Relaxed structures from a DFT study of these cases:
- C in place of one Ta atom 1.3 Å below the Al-terminated Al3Ta(110) surface
- C in place of one Ta atom 4.0 Å below the Al-terminated Al3Ta(110) surface

They can include metastable forms, forms that only their symmetry keeps from distorting, and reference structures, such as a clean host or a free molecule. Many lattices were held, and may come from another functional. Learned potentials proposed many of the starting structures, and made any amorphous part.

A slab (42 Al, 1 C and 11 Ta atoms), relaxed in rev-vdW-DF2 with the first 18 atoms held:
54
Lattice="8.5481 0 0 -4.2741 8.1571 0 0 0 24.4" pbc="T T F"
Al 2.137 1.359 5.5
Al 6.411 1.359 5.5
Al -2.137 4.079 5.5
Al 2.137 4.079 5.5
Al -2.137 6.798 5.5
Al 2.137 6.798 5.5
Ta 0 0 6.859
Al 4.274 0 6.859
Al 0 2.719 6.859
Ta 4.274 2.719 6.859
Ta 0 5.438 6.859
Al 4.274 5.438 6.859
Al 2.137 1.359 8.219
Al 6.411 1.359 8.219
Al -2.137 4.079 8.219
Al 2.137 4.079 8.219
Al -2.137 6.798 8.219
Al 2.137 6.798 8.219
Al -4.273 8.156 9.548
Ta 4.274 0 9.601
Ta 0 2.715 9.598
Al 4.275 2.722 9.579
Al 0 5.439 9.614
Ta 4.274 5.443 9.651
Al 2.142 1.36 10.923
Al 6.407 1.36 10.923
Al 2.146 4.079 10.945
Al 6.401 4.079 10.945
Al -2.144 6.798 10.952
Al 2.144 6.798 10.952
Ta 0 0.005 12.266
Al 0 2.717 12.304
Ta 4.274 2.683 12.276
Al 0.001 8.146 12.294
Ta -0.001 5.43 12.365
Al 4.274 5.323 12.493
Al 2.149 1.335 13.61
Al 6.399 1.335 13.611
Al 2.118 3.982 13.667
Al 6.429 3.982 13.666
Al -2.159 6.765 13.769
Al 2.157 6.764 13.77
C 4.273 6.78 13.868
Ta -0.001 2.661 14.994
Ta -0.001 8.105 14.968
Al 4.274 2.813 15.166
Al -0.002 5.378 15.212
Al 4.274 7.985 15.523
Al 2.157 1.313 16.244
Al 6.39 1.312 16.245
Al -2.081 4.062 16.401
Al 2.078 4.062 16.401
Al -1.937 6.775 16.548
Al 1.935 6.775 16.548

A slab (42 Al, 1 C and 11 Ta atoms), relaxed in rev-vdW-DF2 with the first 18 atoms held:
54
Lattice="8.5481 0 0 -4.2741 8.1571 0 0 0 24.4" pbc="T T F"
Al 2.137 1.359 5.5
Al 6.411 1.359 5.5
Al -2.137 4.079 5.5
Al 2.137 4.079 5.5
Al -2.137 6.798 5.5
Al 2.137 6.798 5.5
Ta 0 0 6.859
Al 4.274 0 6.859
Al 0 2.719 6.859
Ta 4.274 2.719 6.859
Ta 0 5.438 6.859
Al 4.274 5.438 6.859
Al 2.137 1.359 8.219
Al 6.411 1.359 8.219
Al -2.137 4.079 8.219
Al 2.137 4.079 8.219
Al -2.137 6.798 8.219
Al 2.137 6.798 8.219
Ta 0 2.7 9.601
Al 4.274 2.722 9.6
Al 0 5.423 9.585
Ta 4.274 5.456 9.615
Ta 0 8.147 9.618
Al 0 0.002 9.724
Al 2.159 1.371 10.906
Al 6.389 1.371 10.906
Al -2.134 6.782 10.938
Al 2.134 6.782 10.938
Al 2.145 4.084 10.961
Al 6.403 4.084 10.961
Al 0 2.664 12.268
Ta 4.274 2.7 12.34
Ta 0 5.424 12.305
Al 4.274 5.582 12.331
Al 0 8.139 12.308
C -0.001 1.272 13.65
Al 2.109 1.335 13.673
Al 6.438 1.335 13.673
Al 2.145 4.081 13.681
Al 6.402 4.081 13.681
Al -2.119 6.747 13.669
Al 2.118 6.747 13.669
Ta 4.274 0.034 14.998
Ta 4.273 5.437 15.028
Ta 0 2.731 15.206
Al 4.273 2.743 15.241
Al 0 5.463 15.217
Al 4.273 8.152 15.277
Al 2.164 4.117 16.34
Al 6.383 4.116 16.34
Al -2.153 6.825 16.312
Al 2.151 6.825 16.312
Al 2.173 1.384 16.379
Al 6.373 1.384 16.379

A slab (42 Al, 1 C and 11 Ta atoms), relaxed in rev-vdW-DF2 with the first 18 atoms held:
54
Lattice="8.5481 0 0 -4.2741 8.1571 0 0 0 24.4" pbc="T T F"
Al 2.137 1.359 5.5
Al 6.411 1.359 5.5
Al -2.137 4.079 5.5
Al 2.137 4.079 5.5
Al -2.137 6.798 5.5
Al 2.137 6.798 5.5
Ta 0 0 6.859
Al 4.274 0 6.859
Al 0 2.719 6.859
Ta 4.274 2.719 6.859
Ta 0 5.438 6.859
Al 4.274 5.438 6.859
Al 2.137 1.359 8.219
Al 6.411 1.359 8.219
Al -2.137 4.079 8.219
Al 2.137 4.079 8.219
Al -2.137 6.798 8.219
Al 2.137 6.798 8.219
Ta 0 2.741 9.576
Al 4.275 2.7 9.592
Ta 4.274 5.392 9.624
Al 0 5.452 9.592
Al 4.274 8.032 9.647
Ta 0 8.153 9.669
Al 2.129 1.291 11.014
Al 6.419 1.291 11.014
Al 2.143 4.046 10.957
Al 6.405 4.046 10.958
Al -2.116 6.713 10.955
Al 2.116 6.713 10.955
C 0 1.238 11.059
Ta 4.274 2.663 12.318
Ta 0 5.363 12.32
Al 4.274 5.552 12.336
Al 0.001 8.097 12.371
Al 0 2.595 12.475
Al 2.143 4.046 13.667
Al 6.405 4.047 13.668
Al -2.135 6.749 13.678
Al 2.135 6.748 13.678
Al 2.168 1.338 13.756
Al 6.38 1.338 13.756
Ta 4.274 5.398 15.047
Ta 0 2.684 15.128
Ta 0 8.104 15.056
Al 4.274 2.675 15.252
Al 0 5.388 15.268
Al 4.274 8.127 15.267
Al 2.151 4.04 16.313
Al 6.398 4.039 16.314
Al -2.146 6.754 16.326
Al 2.146 6.754 16.325
Al 2.142 1.309 16.381
Al 6.406 1.309 16.381
